Relaxed point defects in SmPd2Si2 (I4/mmm)

Each is one defect in a periodic cell, named by the atoms that it adds and removes. Nearby atoms may have rearranged, and its site needn't be the most stable one. Unless it was free, the lattice is the bulk crystal's, which may come from another functional.

One interstitial H atom (HPd4Si4Sm2), relaxed in r2SCAN with the lattice free:
11
Lattice="0.0048 -0.0089 9.9709 2.1124 -2.1079 -14.9535 4.171 4.1746 -0.0018" pbc="T T T"
Si 4.161 0.05 -13.719
Si 2.152 -2.048 -11.093
Pd 4.259 2.144 -7.408
Si 4.215 0.037 -6.156
Sm 2.14 -2.042 -4.959
Pd 2.139 0.044 -2.394
Pd 4.217 2.134 -2.443
H 3.74 2.128 0.859
Pd 2.124 0.051 2.518
Sm 2.15 2.135 5.026
Si 0.107 0.053 6.241
